Relaxed structures: InGaAlTe3

In InGaAlTe3, every Te atom was replaced by S or Se. Each began in the structure of InGaAlTe3, and the atoms and the lattice relaxed within its symmetry.

InGaAlTe3 (Cm), relaxed in r2SCAN+D3(BJ) (VASP):
{"group": "Cm", "cell": {"a": 17.954, "b": 4.16, "c": 10.807, "beta": 104.57}, "sites": [["Al", "2a", 0.2484, 0.5, 0.2929], ["Al", "2a", 0.256, 0, 0.7094], ["Ga", "2a", 0.0696, 0, 0.0915], ["Ga", "2a", 0.3536, 0, 0.5812], ["In", "2a", 0.1419, 0.5, 0.4199], ["In", "2a", 0.4414, 0.5, 0.9117], ["Te", "2a", 0.0358, 0, 0.3181], ["Te", "2a", 0.1592, 0.5, 0.0582], ["Te", "2a", 0.1598, 0.5, 0.6885], ["Te", "2a", 0.3399, 0, 0.9479], ["Te", "2a", 0.343, 0, 0.3275], ["Te", "2a", 0.4516, 0.5, 0.6532]]}

InGaAlS3 (Cm), relaxed in rev-vdW-DF2 (VASP):
{"group": "Cm", "cell": {"a": 16.072, "b": 3.685, "c": 9.658, "beta": 101.84}, "sites": [["Al", "2a", 0.2427, 0, 0.7233], ["Al", "2a", 0.2615, 0.5, 0.2828], ["Ga", "2a", 0.0764, 0, 0.1015], ["Ga", "2a", 0.3507, 0, 0.5689], ["In", "2a", 0.1431, 0.5, 0.4336], ["In", "2a", 0.4386, 0.5, 0.9003], ["S", "2a", 0.0393, 0, 0.323], ["S", "2a", 0.1528, 0.5, 0.7038], ["S", "2a", 0.1665, 0.5, 0.0703], ["S", "2a", 0.3342, 0, 0.9376], ["S", "2a", 0.3486, 0, 0.3164], ["S", "2a", 0.4457, 0.5, 0.6385]]}

InGaAlSe3 (Cm), relaxed in rev-vdW-DF2 (VASP):
{"group": "Cm", "cell": {"a": 16.751, "b": 3.869, "c": 10.076, "beta": 102.69}, "sites": [["Al", "2a", 0.2471, 0, 0.7175], ["Al", "2a", 0.2571, 0.5, 0.2867], ["Ga", "2a", 0.0737, 0, 0.0981], ["Ga", "2a", 0.3516, 0, 0.5727], ["In", "2a", 0.1432, 0.5, 0.4294], ["In", "2a", 0.4392, 0.5, 0.9044], ["Se", "2a", 0.0369, 0, 0.3235], ["Se", "2a", 0.1532, 0.5, 0.6994], ["Se", "2a", 0.1649, 0.5, 0.063], ["Se", "2a", 0.335, 0, 0.9438], ["Se", "2a", 0.3488, 0, 0.3186], ["Se", "2a", 0.4494, 0.5, 0.6429]]}

InGaAlSe3 (Cm), held on the lattice of InGaAlTe3, relaxed in r2SCAN+D3(BJ) (VASP):
{"group": "Cm", "cell": {"a": 17.951, "b": 4.16, "c": 10.806, "beta": 104.56}, "sites": [["Al", "2a", 0.2469, 0.5, 0.2944], ["Al", "2a", 0.2579, 0, 0.7097], ["Ga", "2a", 0.0705, 0, 0.1052], ["Ga", "2a", 0.3502, 0, 0.5732], ["In", "2a", 0.1432, 0.5, 0.4267], ["In", "2a", 0.4409, 0.5, 0.8984], ["Se", "2a", 0.0483, 0, 0.3244], ["Se", "2a", 0.1543, 0.5, 0.0844], ["Se", "2a", 0.1757, 0.5, 0.6875], ["Se", "2a", 0.3284, 0, 0.3303], ["Se", "2a", 0.3468, 0, 0.921], ["Se", "2a", 0.4369, 0.5, 0.6448]]}

InGaAlSe3 (Cm), held on the lattice of InGaAlTe3, relaxed in rev-vdW-DF2 (VASP):
{"group": "Cm", "cell": {"a": 17.74, "b": 4.197, "c": 10.755, "beta": 103.04}, "sites": [["Al", "2a", 0.2483, 0.5, 0.2913], ["Al", "2a", 0.2564, 0, 0.7125], ["Ga", "2a", 0.0708, 0, 0.1053], ["Ga", "2a", 0.3518, 0, 0.5728], ["In", "2a", 0.1417, 0.5, 0.4276], ["In", "2a", 0.4406, 0.5, 0.8979], ["Se", "2a", 0.045, 0, 0.3274], ["Se", "2a", 0.1569, 0.5, 0.0805], ["Se", "2a", 0.1724, 0.5, 0.6914], ["Se", "2a", 0.3315, 0, 0.3264], ["Se", "2a", 0.3441, 0, 0.9248], ["Se", "2a", 0.4404, 0.5, 0.6419]]}
